Relaxed point defects in InSc3O10Ba6Se4Cu4 (Amm2)

Each is one defect in a periodic cell, named by the atoms that it adds and removes. Nearby atoms may have rearranged, and its site needn't be the most stable one. Unless it was free, the lattice is the bulk crystal's, which may come from another functional.

Ba in place of one Sc atom (Ba25Cu16In4O40Sc11Se16, charge -1), loosely relaxed in r2SCAN:
112
Lattice="11.845 0 0 0 11.8451 0 5.9225 -2.9613 13.954" pbc="T T T"
O 5.975 0.058 0.007
O 11.792 0.051 0.009
O 11.78 5.849 0.004
O 5.981 5.853 0.001
O 2.962 8.889 0.001
Ba 8.882 -0.031 0.144
O 2.96 2.954 0.08
Ba 11.874 2.956 0.145
Ba 8.882 5.957 0.147
O 8.883 8.894 0.077
Ba 5.891 2.958 0.154
O 8.886 2.967 0.275
Sc 2.962 8.886 1.977
In 5.916 -0.003 2.101
In 11.848 -0.005 2.102
Sc 2.957 2.958 2.057
In 5.917 5.924 2.095
In 11.846 5.922 2.097
Sc 8.881 8.888 2.053
Sc 8.883 2.959 2.179
O 1.497 1.51 2.299
O 4.422 1.513 2.3
O 1.496 4.406 2.286
O 4.422 4.406 2.284
O 1.504 7.428 2.269
O 4.416 7.428 2.273
O 7.433 7.421 2.274
O 10.33 7.422 2.273
O 1.507 10.34 2.288
O 4.412 10.342 2.288
O 7.433 10.349 2.288
O 10.329 10.347 2.29
O 7.407 1.487 2.399
O 10.356 1.486 2.4
O 7.406 4.432 2.396
O 10.357 4.431 2.402
Ba 2.957 -0.01 4.03
Ba 2.959 5.93 3.998
Ba 5.91 8.886 4.002
Ba 11.856 8.887 4.003
Ba 8.882 -0.006 4.077
Ba 5.913 2.958 4.08
Ba 11.855 2.956 4.079
Ba 8.881 5.931 4.057
Se 2.966 2.964 5.548
Se 8.885 2.985 5.545
Se 5.93 5.941 5.521
Se 11.837 5.945 5.524
Se 2.964 8.873 5.538
Se 8.886 8.865 5.505
Se 5.914 -0.013 5.562
Se 11.85 -0.011 5.567
Cu 7.411 1.511 6.95
Cu 10.357 1.52 6.943
Cu 4.464 4.467 6.938
Cu 13.308 4.476 6.92
Cu 4.47 7.413 6.929
Cu 13.302 7.406 6.935
Cu 7.398 10.31 6.925
Cu 10.357 10.304 6.939
Cu 4.445 1.498 6.992
Cu 13.331 1.498 7.001
Cu 7.422 4.499 6.974
Cu 10.339 4.497 6.988
Cu 7.429 7.391 6.979
Cu 10.333 7.391 6.978
Cu 4.45 10.315 6.989
Cu 13.317 10.326 6.97
Se 8.885 -0.012 8.261
Se 14.81 -0.013 8.288
Se 5.959 3.001 8.282
Se 11.82 3.008 8.277
Se 14.811 5.928 8.277
Se 5.961 8.849 8.309
Se 11.815 8.846 8.302
Se 8.88 5.932 8.377
Ba 6.025 -0.002 9.924
Ba 11.736 -0.002 9.918
Ba 14.807 3.07 9.919
Ba 14.806 8.781 9.934
Ba 8.882 2.943 9.987
Ba 5.906 5.92 9.994
Ba 11.859 5.924 9.993
Ba 8.885 8.896 9.995
O 13.1 -1.701 11.287
O 16.51 -1.701 11.3
O 13.095 1.711 11.258
O 16.513 1.709 11.265
O 10.307 1.495 11.75
O 7.427 4.46 11.657
O 10.339 4.461 11.652
O 7.426 7.376 11.653
O 10.342 7.377 11.658
O 7.458 -1.5 11.753
O 10.308 -1.5 11.754
Ba 14.802 0.013 11.826
O 7.457 1.492 11.755
O 13.309 4.498 11.759
O 16.303 4.496 11.763
O 16.304 7.348 11.752
O 13.309 7.35 11.759
Sc 8.883 -0.004 12.048
Sc 5.955 2.99 11.981
Sc 11.81 2.991 11.978
Sc 8.882 5.921 11.97
Sc 14.806 5.923 12.047
Sc 5.957 8.848 11.984
Sc 11.811 8.852 11.982
Ba 8.883 -2.939 13.947
Ba 8.882 2.93 13.938
Ba 11.874 5.92 13.938
Ba 17.738 5.917 13.942

Ba in place of one In atom (Ba25Cu16In3O40Sc12Se16, charge -1), relaxed in r2SCAN:
112
Lattice="11.845 0 0 0 11.8451 0 5.9225 -2.9613 13.954" pbc="T T T"
In 5.924 -0.001 1.968
Sc 2.989 2.986 1.961
Sc 8.863 2.984 1.958
In 11.846 5.923 1.969
Sc 2.988 8.862 1.964
Sc 8.855 8.855 1.963
Ba 11.851 0.007 2.126
In 5.921 5.92 2.066
O 4.469 1.524 2.189
O 7.384 1.52 2.188
O 1.526 4.469 2.183
O 10.322 4.466 2.184
O 1.522 7.383 2.189
O 10.321 7.379 2.193
O 4.467 10.322 2.195
O 7.377 10.318 2.195
O 4.432 4.433 2.322
O 7.412 4.431 2.305
O 4.433 7.412 2.316
O 7.408 7.409 2.326
O 1.709 1.709 2.686
O 10.143 1.705 2.68
O 1.704 10.144 2.675
O 10.144 10.145 2.655
Ba 8.786 -0.001 4.048
Ba 5.926 2.938 3.988
Ba 2.938 5.925 3.991
Ba 8.904 5.919 3.989
Ba 11.843 8.789 4.049
Ba 5.918 8.905 3.999
Ba 3.06 0 4.055
Ba 11.846 3.061 4.051
Se 5.926 5.913 5.596
Se 5.917 0.014 5.695
Se 11.841 0.006 5.667
Se 2.991 3.004 5.668
Se 8.854 2.991 5.663
Se 11.835 5.92 5.681
Se 2.979 8.841 5.692
Se 8.847 8.851 5.678
Cu 4.418 -1.492 7.037
Cu 7.396 -1.489 7.016
Cu 4.437 1.532 7.033
Cu 7.41 1.526 7.044
Cu 10.357 1.503 6.986
Cu 13.331 1.507 6.994
Cu 13.333 4.444 7.031
Cu 4.46 4.465 7.004
Cu 7.386 4.455 6.995
Cu 4.449 7.342 6.99
Cu 7.388 7.354 7.002
Cu 10.335 7.389 7.029
Cu 10.35 10.357 6.991
Cu 13.313 10.36 6.981
Cu 10.339 4.429 7.051
Cu 13.324 7.382 7.053
Se 8.887 0.013 8.41
Se 14.796 0.017 8.41
Se 11.842 2.963 8.428
Se 8.879 5.908 8.443
Se 14.801 5.904 8.444
Se 5.916 8.867 8.416
Se 11.836 8.878 8.427
Se 5.922 2.979 8.456
Ba 5.923 0.011 9.907
Ba 5.921 5.916 9.929
Ba 8.892 8.885 9.909
Ba 14.795 8.885 9.907
Ba 11.846 0.014 9.957
Ba 8.9 2.959 9.975
Ba 14.789 2.957 9.974
Ba 11.842 5.906 9.977
O 7.423 -1.46 11.573
O 16.271 -1.462 11.569
O 7.424 7.389 11.589
O 16.268 7.388 11.591
O 10.36 -1.486 11.66
O 13.337 -1.485 11.657
O 7.402 1.472 11.673
O 10.366 1.476 11.683
O 13.328 1.475 11.691
O 16.294 1.472 11.669
O 10.363 4.441 11.697
O 13.326 4.44 11.691
O 16.29 4.448 11.672
O 7.403 4.451 11.672
O 10.359 7.407 11.668
O 13.334 7.404 11.668
Sc 5.923 8.887 11.785
Sc 8.888 -0.003 11.915
Sc 14.81 -0.004 11.914
Sc 5.925 2.963 11.884
Sc 8.885 5.923 11.919
Sc 14.806 5.919 11.918
Sc 11.849 8.884 11.881
Sc 11.844 2.956 11.976
O 5.926 8.903 13.678
Ba 5.927 0.055 13.772
O 5.922 2.969 13.83
Ba 5.921 5.868 13.79
Ba 8.939 8.882 13.773
O 11.849 8.886 13.828
Ba 14.757 8.878 13.78
O 8.83 -0.064 13.901
O 14.87 -0.069 13.899
Ba 11.85 -0.028 13.937
Ba 8.86 2.963 13.942
O 11.843 2.958 13.926
Ba 14.831 2.958 13.939
Ba 11.845 5.944 13.941
O 8.829 5.982 13.905
O 14.857 5.97 13.905

Cu in place of one O atom (Ba24Cu17In4O39Sc12Se16, charge +1), loosely relaxed in r2SCAN:
112
Lattice="11.845 0 0 0 11.8451 0 5.9225 -2.9613 13.954" pbc="T T T"
Sc 3.196 3.054 1.913
In 11.879 -0.074 2.023
In 5.928 0.005 2.026
Sc 8.928 3.002 1.964
In 11.841 5.822 2.025
In 5.965 5.952 2.022
Sc 2.995 8.826 1.957
Sc 8.908 8.898 1.959
O 7.427 1.532 2.231
Cu 12.715 2.198 2.235
O 1.546 7.26 2.225
O 10.371 7.425 2.217
O 7.454 7.456 2.247
O 4.423 10.327 2.249
O 4.371 1.472 2.31
O 1.414 4.099 2.336
O 7.442 4.443 2.281
O 4.461 4.476 2.326
O 4.45 7.412 2.311
O 1.525 10.207 2.28
O 10.347 10.349 2.316
O 7.447 10.362 2.251
O 10.355 1.608 2.387
O 10.335 4.441 2.47
Ba 2.955 -0.073 4.024
Ba 8.897 0.032 3.996
Ba 5.979 2.961 4.027
Ba 2.951 5.907 4.032
Ba 8.87 5.961 4.019
Ba 11.848 8.838 3.995
Ba 5.934 8.897 3.987
Ba 11.606 3.071 4.519
Se 2.953 2.94 5.545
Se 5.889 -0.009 5.581
Se 5.886 5.933 5.596
Se 2.961 8.872 5.554
Se 8.867 8.894 5.609
Se 11.834 -0.035 5.661
Se 11.849 5.996 5.706
Se 8.772 2.972 5.779
Cu 7.36 -1.477 6.977
Cu 13.417 1.425 7.004
Cu 4.439 1.533 6.977
Cu 4.429 4.375 6.999
Cu 13.463 4.472 7.022
Cu 7.343 4.588 7.049
Cu 7.381 7.391 7.003
Cu 4.441 7.462 6.97
Cu 10.308 7.467 7.046
Cu 4.442 10.291 6.988
Cu 10.357 10.32 7.012
Cu 13.344 10.307 6.982
Cu 7.339 1.346 7.05
Cu 10.282 1.351 7.064
Cu 10.252 4.594 7.078
Cu 13.383 7.473 7.053
Se 11.852 2.971 8.289
Se 8.862 -0.056 8.444
Se 14.843 -0.023 8.373
Se 5.923 2.962 8.409
Se 14.846 5.938 8.39
Se 5.931 8.874 8.399
Se 11.853 8.886 8.437
Se 8.861 5.973 8.476
Ba 5.927 -0.017 9.907
Ba 11.872 0.012 9.929
Ba 8.898 2.955 9.926
Ba 14.808 2.964 9.958
Ba 5.922 5.911 9.971
Ba 11.868 5.918 9.961
Ba 8.885 8.884 9.983
Ba 14.814 8.89 9.97
O 10.386 -1.475 11.642
O 10.386 1.486 11.613
O 16.31 1.466 11.612
O 16.283 7.39 11.597
O 7.414 -1.484 11.743
O 13.342 -1.459 11.704
O 16.303 -1.474 11.673
O 7.42 1.461 11.656
O 13.341 1.478 11.67
O 7.425 4.422 11.697
O 10.371 4.432 11.654
O 13.345 4.449 11.682
O 16.292 4.431 11.705
O 7.42 7.385 11.681
O 10.374 7.401 11.689
O 13.338 7.405 11.689
Sc 8.936 0.002 11.913
Sc 14.817 0.011 11.917
Sc 5.933 2.968 11.915
Sc 11.862 2.97 11.929
Sc 8.903 5.915 11.927
Sc 14.825 5.935 11.941
Sc 5.918 8.834 11.935
Sc 11.864 8.885 11.928
Ba 5.89 0.031 13.575
Ba 11.944 -0.001 13.84
Ba 8.909 2.992 13.817
Ba 8.929 8.841 13.838
Ba 14.824 -2.957 13.939
O 11.81 -2.94 13.887
O 9.019 0.049 13.907
O 14.884 0.068 13.917
O 5.913 2.835 13.882
O 11.833 2.95 13.884
Ba 14.82 3.004 13.907
Ba 5.942 5.883 13.949
O 8.924 5.884 13.922
Ba 11.871 5.948 13.911
O 14.842 5.965 13.929
O 17.656 8.718 13.872

Cu in place of one O atom (Ba24Cu17In4O39Sc12Se16, charge -1), loosely relaxed in r2SCAN:
112
Lattice="11.845 0 0 0 11.8451 0 5.9225 -2.9613 13.954" pbc="T T T"
O 11.744 11.728 0.045
Ba 8.921 0.022 0.08
Ba 11.863 8.922 0.091
Cu 1.456 1.457 1.791
Sc 8.83 2.997 1.928
Sc 3.166 3.166 1.871
Sc 2.993 8.835 1.935
In 5.878 0.02 2.021
In 5.939 5.941 2.025
In 11.861 5.875 2.029
Sc 8.828 8.828 1.973
O 10.107 1.507 2.146
O 7.348 1.532 2.244
O 1.528 7.347 2.241
O 1.506 10.11 2.18
O 4.404 1.549 2.313
O 1.547 4.403 2.322
O 10.349 4.392 2.286
O 7.426 4.458 2.298
O 4.451 7.426 2.298
O 7.412 7.415 2.337
O 10.336 7.383 2.263
O 10.216 10.215 2.301
O 4.396 10.35 2.275
O 7.385 10.34 2.256
In 11.678 -0.161 2.354
O 4.502 4.508 2.502
Ba 2.885 -0.076 3.979
Ba 8.829 0.005 4.005
Ba 5.934 2.944 4.042
Ba 11.768 2.884 3.992
Ba 2.941 5.937 4.046
Ba 8.892 5.898 4.01
Ba 11.847 8.831 4.013
Ba 5.897 8.891 4.005
Se 5.871 -0.03 5.606
Se 2.924 2.914 5.576
Se 8.85 2.939 5.633
Se 5.897 5.898 5.619
Se 11.819 5.888 5.631
Se 8.837 8.841 5.611
Se 2.949 8.865 5.629
Se 11.801 -0.061 5.92
Cu 7.441 -1.421 6.985
Cu 7.376 1.387 7.004
Cu 4.411 1.486 6.989
Cu 10.333 1.569 7.044
Cu 4.374 4.376 7.003
Cu 10.331 4.394 7.017
Cu 13.389 4.436 6.984
Cu 7.453 4.531 6.993
Cu 7.335 7.347 7.011
Cu 4.521 7.447 6.998
Cu 13.248 7.426 7.009
Cu 10.425 7.476 7.008
Cu 4.394 10.342 7.035
Cu 13.395 1.477 7.052
Cu 10.238 10.248 7.057
Cu 13.44 10.337 7.066
Se 8.865 0.011 8.448
Se 5.944 2.975 8.359
Se 11.885 3.01 8.417
Se 8.918 5.966 8.408
Se 14.834 5.962 8.362
Se 5.955 8.916 8.401
Se 14.875 0.007 8.478
Se 11.865 8.879 8.477
Ba 11.86 0.016 9.888
Ba 8.889 2.985 9.927
Ba 5.959 -0.002 9.997
Ba 14.827 2.994 9.957
Ba 11.875 5.927 9.956
Ba 5.931 5.953 9.986
Ba 8.87 8.915 9.993
Ba 14.848 8.882 10.004
O 10.401 1.515 11.506
O 13.34 1.492 11.637
O 16.301 1.503 11.637
O 10.38 7.41 11.64
O 10.387 -1.456 11.664
O 13.337 -1.457 11.663
O 16.309 -1.461 11.729
O 7.428 1.511 11.675
O 7.425 4.455 11.664
O 10.374 4.453 11.655
O 13.347 4.456 11.676
O 16.29 4.454 11.66
O 7.427 7.421 11.706
O 13.341 7.398 11.678
O 16.299 7.406 11.679
O 7.434 -1.453 11.821
Sc 14.81 0.02 11.897
Sc 8.945 0.061 11.945
Sc 5.931 2.995 11.929
Sc 11.859 2.969 11.907
Sc 8.903 5.927 11.909
Sc 11.876 8.891 11.912
Sc 14.827 5.938 11.964
Sc 5.925 8.88 12.065
Ba 11.929 -0.012 13.817
Ba 17.655 0.068 13.81
Ba 8.878 3.046 13.839
Ba 8.957 8.781 13.806
O 14.774 0.102 13.882
O 9.241 0.356 13.87
O 5.905 2.929 13.882
O 11.836 2.947 13.876
Ba 14.817 2.976 13.892
O 8.969 5.898 13.889
Ba 11.862 5.941 13.887
O 14.773 5.88 13.941
O 11.81 8.874 13.872

Cu in place of one O atom (Ba24Cu17In4O39Sc12Se16, charge -3), loosely relaxed in r2SCAN:
112
Lattice="11.845 0 0 0 11.8451 0 5.9225 -2.9613 13.954" pbc="T T T"
Ba 8.802 0.03 0.08
Ba 5.94 8.96 0.054
Ba 3.02 11.784 0.101
O 4.371 1.652 1.715
O 7.453 1.645 1.905
Sc 8.878 3.056 1.884
Sc 3.077 3.167 1.88
Sc 2.938 8.758 1.88
Sc 8.919 8.849 1.906
O 1.362 9.985 1.86
In 11.794 -0.089 2.04
In 5.952 5.948 2.049
In 11.866 5.918 1.987
O 7.472 10.234 2.023
O 4.238 10.255 2.107
In 5.882 0.052 2.245
O 10.191 1.598 2.256
O 1.433 4.374 2.273
O 10.323 4.505 2.28
O 7.463 7.422 2.297
O 10.396 7.435 2.271
O 10.244 10.338 2.311
O 4.466 4.493 2.413
O 7.413 4.459 2.386
O 1.563 7.277 2.384
O 4.481 7.419 2.38
Cu 1.678 1.386 2.848
Ba 8.753 0.043 3.886
Ba 5.929 2.86 3.935
Ba 11.886 8.914 3.921
Ba 5.931 9.006 3.922
Ba 8.894 5.945 4.001
Ba 11.728 3.049 4.069
Ba 2.974 5.907 4.065
Ba 3.35 -0.148 4.258
Se 11.875 0.02 5.622
Se 8.857 2.959 5.635
Se 5.943 5.939 5.639
Se 11.832 5.931 5.639
Se 8.929 8.903 5.568
Se 2.967 2.986 5.686
Se 2.916 8.827 5.679
Se 5.944 -0.047 6.169
Cu 10.368 -1.412 6.981
Cu 13.284 -1.437 7.042
Cu 10.33 1.377 6.988
Cu 7.388 4.446 6.985
Cu 10.322 4.473 7.013
Cu 13.398 4.507 7.047
Cu 4.538 7.442 7.013
Cu 10.382 7.438 6.987
Cu 7.396 7.487 6.983
Cu 13.354 1.444 7.064
Cu 7.519 1.566 7.1
Cu 4.382 1.665 7.108
Cu 4.432 4.414 7.057
Cu 13.225 7.391 7.059
Cu 7.583 10.204 7.107
Cu 4.338 10.154 7.159
Se 11.841 2.973 8.357
Se 8.885 5.962 8.39
Se 14.821 5.996 8.443
Se 11.814 8.906 8.433
Se 8.936 -0.023 8.508
Se 14.773 -0.013 8.489
Se 5.964 3.027 8.506
Se 5.954 8.84 8.522
Ba 5.923 0.003 9.889
Ba 8.922 2.966 9.924
Ba 14.788 2.99 9.931
Ba 11.836 -0.001 10.008
Ba 5.94 5.933 9.964
Ba 11.857 5.924 9.975
Ba 8.894 8.876 10.046
Ba 14.77 8.893 10.015
O 7.371 -1.466 11.642
O 16.273 -1.448 11.608
O 7.404 1.503 11.56
O 13.331 1.508 11.61
O 16.291 1.503 11.584
O 7.431 4.432 11.629
O 10.377 4.416 11.586
O 16.284 4.439 11.609
O 16.284 7.393 11.61
O 10.352 -1.482 11.745
O 10.352 1.494 11.674
O 13.338 4.443 11.658
O 7.405 7.382 11.73
O 10.372 7.378 11.665
O 13.325 7.392 11.682
O 13.313 -1.468 11.756
Sc 8.844 0 11.918
Sc 14.822 0.032 11.888
Sc 5.927 2.958 11.861
Sc 11.858 2.965 11.948
Sc 8.911 5.9 11.913
Sc 14.818 5.93 11.909
Sc 5.889 8.897 11.928
Sc 11.836 8.86 12.015
O 14.888 0.204 13.847
O 5.93 2.962 13.832
Ba 8.868 2.953 13.763
Ba 14.844 2.995 13.849
Ba 5.934 5.945 13.832
O 17.58 -2.936 13.852
Ba 11.88 -0.087 13.902
Ba 17.737 -0.021 13.893
O 8.657 0.167 13.851
O 11.851 2.953 13.903
O 8.98 5.691 13.853
O 14.903 5.84 13.873
O 11.828 8.765 13.937

Cu in place of one O atom (Ba24Cu17In4O39Sc12Se16, charge -2, atomic moments summing to 0.4 μB), loosely relaxed in r2SCAN:
112
Lattice="11.845 0 0 0 11.8451 0 5.9225 -2.9613 13.954" pbc="T T T"
O 5.788 0.015 0.01
Ba 8.764 0.048 0.066
Ba 5.933 8.977 0.07
O 7.363 1.73 1.846
Sc 3.052 3.309 1.822
Sc 8.889 3.036 1.893
Sc 2.938 8.809 1.913
Sc 8.929 8.887 1.941
In 11.739 0.016 2.029
In 11.859 5.899 2.013
In 5.98 5.968 2.031
O 7.492 10.296 2.044
O 4.353 10.185 2.087
O 10.384 7.427 2.244
O 1.463 10.182 2.156
In 5.867 0.029 2.261
O 3.75 1.503 2.253
O 10.373 4.44 2.31
O 7.469 4.498 2.325
O 1.531 7.319 2.309
O 4.444 7.386 2.342
O 7.458 7.467 2.288
Cu 1.856 1.226 2.422
O 10.133 1.508 2.368
O 1.465 4.369 2.362
O 4.545 4.447 2.363
O 10.315 10.347 2.39
Ba 5.932 2.83 3.95
Ba 5.945 8.958 3.949
Ba 8.725 -0.005 3.972
Ba 8.913 5.941 3.992
Ba 11.877 8.893 3.973
Ba 11.776 2.904 4.065
Ba 2.984 5.928 4.061
Ba 3.256 -0.232 4.318
Se 2.96 2.937 5.578
Se 8.882 2.957 5.625
Se 5.959 5.894 5.599
Se 11.848 5.889 5.582
Se 8.907 8.845 5.597
Se 11.829 -0.053 5.652
Se 2.946 8.755 5.708
Se 5.962 -0.057 6.101
Cu 10.291 -1.453 6.994
Cu 10.332 1.387 6.988
Cu 13.318 1.463 6.987
Cu 4.414 1.661 7.047
Cu 4.412 4.412 6.986
Cu 7.442 4.441 6.98
Cu 13.396 4.444 6.98
Cu 10.32 4.534 6.991
Cu 4.603 7.391 7.019
Cu 7.351 7.436 6.995
Cu 10.433 7.398 6.989
Cu 13.181 7.368 7.044
Cu 13.315 10.344 7.042
Cu 7.51 1.574 7.08
Cu 4.366 10.14 7.144
Cu 7.57 10.198 7.111
Se 11.84 2.993 8.332
Se 14.786 0.001 8.426
Se 8.885 5.978 8.403
Se 14.81 5.955 8.385
Se 11.817 8.9 8.437
Se 8.918 -0.009 8.526
Se 5.944 3.033 8.463
Se 5.955 8.843 8.528
Ba 5.926 0.009 9.874
Ba 8.913 2.988 9.905
Ba 14.802 2.987 9.935
Ba 11.866 0.021 9.958
Ba 5.925 5.917 9.967
Ba 11.857 5.942 9.991
Ba 8.879 8.896 10.028
Ba 14.766 8.891 10
O 16.287 -1.449 11.602
O 7.412 1.5 11.588
O 10.386 1.531 11.578
O 16.304 1.501 11.565
O 7.428 4.435 11.647
O 10.367 4.45 11.633
O 13.347 4.456 11.647
O 16.262 7.386 11.555
O 10.372 -1.452 11.688
O 13.341 1.505 11.664
O 16.289 4.44 11.672
O 7.391 7.395 11.722
O 10.354 7.411 11.679
O 7.388 -1.46 11.77
O 13.32 -1.455 11.771
O 13.311 7.415 11.755
Sc 8.898 0.04 11.872
Sc 14.842 0.033 11.896
Sc 5.93 2.964 11.885
Sc 11.868 2.992 11.929
Sc 8.887 5.927 11.907
Sc 14.821 5.94 11.941
Sc 5.863 8.873 11.94
Sc 11.825 8.898 12.018
Ba 8.897 3.057 13.729
Ba 5.934 0.006 13.804
Ba 11.913 0.004 13.836
O 8.969 0.299 13.818
O 14.966 0.17 13.855
O 5.952 2.902 13.856
O 11.844 2.973 13.885
Ba 14.852 3.001 13.886
O 8.873 5.814 13.869
O 14.915 5.886 13.906
Ba 5.937 5.958 13.931
Ba 8.943 8.774 13.933
O 17.459 8.753 13.858

Cu in place of one Se atom (Ba24Cu17In4O40Sc12Se15, charge +1), loosely relaxed in r2SCAN:
112
Lattice="11.845 0 0 0 11.8451 0 5.9225 -2.9613 13.954" pbc="T T T"
O 8.887 2.947 0.006
Ba 8.884 5.928 0.001
In 5.922 0 2.046
In 11.846 -0.002 2.048
Sc 2.965 2.958 1.973
Sc 8.886 2.957 1.99
Sc 2.965 8.886 1.975
Sc 8.888 8.886 1.982
In 5.919 5.921 2.057
In 11.851 5.923 2.057
O 1.507 1.504 2.29
O 4.418 1.504 2.294
O 7.428 1.502 2.303
O 10.344 1.501 2.306
O 1.509 4.411 2.295
O 4.417 4.412 2.3
O 7.429 4.416 2.282
O 10.343 4.415 2.284
O 1.511 7.429 2.296
O 4.416 7.427 2.298
O 7.429 7.428 2.274
O 10.341 7.425 2.278
O 1.507 10.34 2.29
O 4.419 10.341 2.291
O 7.429 10.343 2.292
O 10.341 10.343 2.3
Ba 2.961 -0.006 4.007
Ba 8.882 -0.001 4.014
Ba 5.925 2.956 4.004
Ba 11.849 2.958 4.005
Ba 2.958 5.923 4.007
Ba 8.883 5.926 4.007
Ba 5.922 8.883 3.994
Ba 11.848 8.879 3.996
Se 8.88 2.968 5.571
Se 5.935 5.925 5.579
Se 11.833 5.919 5.576
Se 8.877 8.868 5.566
Se 5.914 -0.004 5.672
Se 11.852 -0.007 5.672
Se 2.962 2.949 5.67
Se 2.956 8.895 5.673
Cu 4.457 1.487 6.977
Cu 7.459 1.523 7.015
Cu 10.321 1.542 6.998
Cu 13.297 1.499 6.96
Cu 7.388 4.43 6.988
Cu 10.37 4.421 6.977
Cu 4.477 4.497 7.01
Cu 13.283 4.497 6.995
Cu 13.281 7.336 7.009
Cu 4.488 7.355 6.997
Cu 7.391 7.421 6.996
Cu 10.369 7.42 6.984
Cu 4.454 10.346 6.974
Cu 7.454 10.303 7.001
Cu 10.3 10.3 7.011
Cu 13.312 10.35 6.988
Cu 14.802 0.004 8.122
Se 8.892 -0.003 8.389
Se 5.902 2.942 8.384
Se 11.868 2.953 8.395
Se 8.886 5.918 8.356
Se 14.812 5.922 8.402
Se 5.904 8.898 8.402
Se 11.865 8.889 8.385
Ba 5.924 0 9.974
Ba 11.845 -0.006 9.978
Ba 8.885 2.957 9.983
Ba 14.806 2.957 9.984
Ba 5.93 5.92 9.982
Ba 11.841 5.921 9.985
Ba 8.883 8.88 9.983
Ba 14.796 8.884 9.976
O 7.403 -1.48 11.685
O 10.362 -1.481 11.678
O 13.335 -1.475 11.659
O 16.278 -1.475 11.656
O 7.404 1.472 11.682
O 10.364 1.471 11.683
O 13.334 1.467 11.666
O 16.28 1.467 11.664
O 7.405 4.438 11.687
O 10.362 4.439 11.688
O 13.329 4.44 11.69
O 16.285 4.441 11.683
O 7.404 7.399 11.69
O 10.362 7.399 11.687
O 13.329 7.398 11.683
O 16.281 7.399 11.68
Sc 8.884 -0.005 11.962
Sc 14.805 -0.005 11.986
Sc 5.918 2.953 11.966
Sc 11.847 2.952 11.966
Sc 8.883 5.918 11.969
Sc 14.806 5.919 11.967
Sc 5.917 8.883 11.961
Sc 11.848 8.884 11.959
O 11.854 -2.951 13.911
Ba 5.928 -0.004 13.941
O 8.888 -0.002 13.947
Ba 11.844 -0.004 13.946
O 5.924 2.948 13.918
O 11.843 2.948 13.918
Ba 8.886 2.958 13.934
Ba 5.922 5.916 13.933
Ba 11.849 5.914 13.93
O 5.909 8.89 13.913
Ba 8.883 8.88 13.93
Ba 14.805 8.876 13.947
O 8.887 5.918 13.95
O 14.811 5.931 13.951

Cu in place of one Se atom (Ba24Cu17In4O40Sc12Se15, charge -1), loosely relaxed in r2SCAN:
112
Lattice="11.845 0 0 0 11.8451 0 5.9225 -2.9613 13.954" pbc="T T T"
Ba 2.872 -0.003 0.08
Ba 8.975 -0.004 0.083
O 11.846 -0.002 0.054
Ba 11.847 2.866 0.087
Ba 11.845 8.974 0.084
Sc 2.991 2.99 1.97
Sc 8.854 2.991 1.969
In 5.92 5.919 2.049
In 11.843 5.921 2.048
Sc 8.851 8.849 1.965
Sc 2.991 8.852 1.964
In 5.922 -0.002 2.058
O 1.562 1.559 2.121
O 10.286 1.561 2.118
O 1.561 10.283 2.115
O 10.281 10.28 2.118
O 4.432 1.514 2.298
O 7.416 1.512 2.29
O 1.512 4.428 2.296
O 4.432 4.431 2.342
O 7.411 4.43 2.34
O 10.333 4.427 2.292
O 1.512 7.414 2.288
O 4.432 7.411 2.335
O 7.409 7.409 2.339
O 10.33 7.413 2.294
O 4.428 10.33 2.289
O 7.415 10.33 2.295
In 11.846 -0.002 2.38
Ba 2.961 0 3.976
Ba 8.884 0.002 3.977
Ba 5.924 2.968 4.032
Ba 11.847 2.959 3.981
Ba 2.969 5.923 4.026
Ba 8.873 5.921 4.027
Ba 5.921 8.872 4.026
Ba 11.845 8.881 3.975
Cu 11.846 -0.007 5.15
Se 5.924 -0.001 5.554
Se 2.892 2.891 5.635
Se 8.956 2.893 5.625
Se 11.843 5.931 5.57
Se 2.892 8.962 5.613
Se 8.954 8.959 5.625
Se 5.924 5.929 5.689
Cu 13.089 1.236 6.949
Cu 10.607 -1.255 6.953
Cu 13.081 -1.245 6.961
Cu 10.609 1.231 6.951
Cu 4.5 1.481 6.983
Cu 7.352 1.487 6.984
Cu 4.383 4.372 6.995
Cu 7.463 4.377 7.001
Cu 10.334 4.508 6.987
Cu 13.349 4.513 6.973
Cu 10.339 7.366 6.987
Cu 13.36 7.36 6.99
Cu 4.37 7.499 6.995
Cu 7.466 7.487 6.995
Cu 4.494 10.345 6.989
Cu 7.352 10.361 6.974
Se 8.872 -0.007 8.339
Se 14.824 -0.012 8.334
Se 11.848 2.975 8.318
Se 11.853 8.865 8.344
Se 5.928 2.96 8.399
Se 8.867 5.932 8.4
Se 14.831 5.936 8.394
Se 5.926 8.889 8.398
Ba 8.892 2.95 9.947
Ba 14.796 2.945 9.945
Ba 5.92 -0.009 10.018
Ba 11.848 -0.006 9.976
Ba 5.925 5.926 10.008
Ba 11.843 5.921 9.96
Ba 8.886 8.886 10.005
Ba 14.803 8.893 10.009
O 10.367 1.479 11.649
O 10.367 4.433 11.649
O 13.322 4.434 11.646
O 7.408 -1.481 11.732
O 10.37 -1.471 11.664
O 13.318 -1.471 11.667
O 16.283 -1.48 11.734
O 7.42 1.483 11.66
O 13.324 1.479 11.652
O 16.27 1.483 11.661
O 7.42 4.428 11.654
O 16.27 4.429 11.654
O 7.406 7.397 11.729
O 10.373 7.386 11.662
O 13.316 7.387 11.662
O 16.282 7.398 11.728
Sc 11.845 2.958 11.949
Sc 8.888 0.002 11.972
Sc 14.802 0.002 11.971
Sc 5.921 2.958 11.963
Sc 8.888 5.912 11.96
Sc 14.8 5.912 11.962
Sc 11.843 8.878 11.979
Sc 5.923 8.879 12.058
Ba 11.846 -0.024 13.92
O 8.965 0.079 13.941
O 14.727 0.079 13.94
O 5.923 2.963 13.912
Ba 8.864 2.96 13.904
O 11.846 2.959 13.907
Ba 14.826 2.96 13.903
O 8.961 5.839 13.933
O 14.727 5.837 13.934
Ba 11.845 5.937 13.912
O 11.844 8.881 13.923
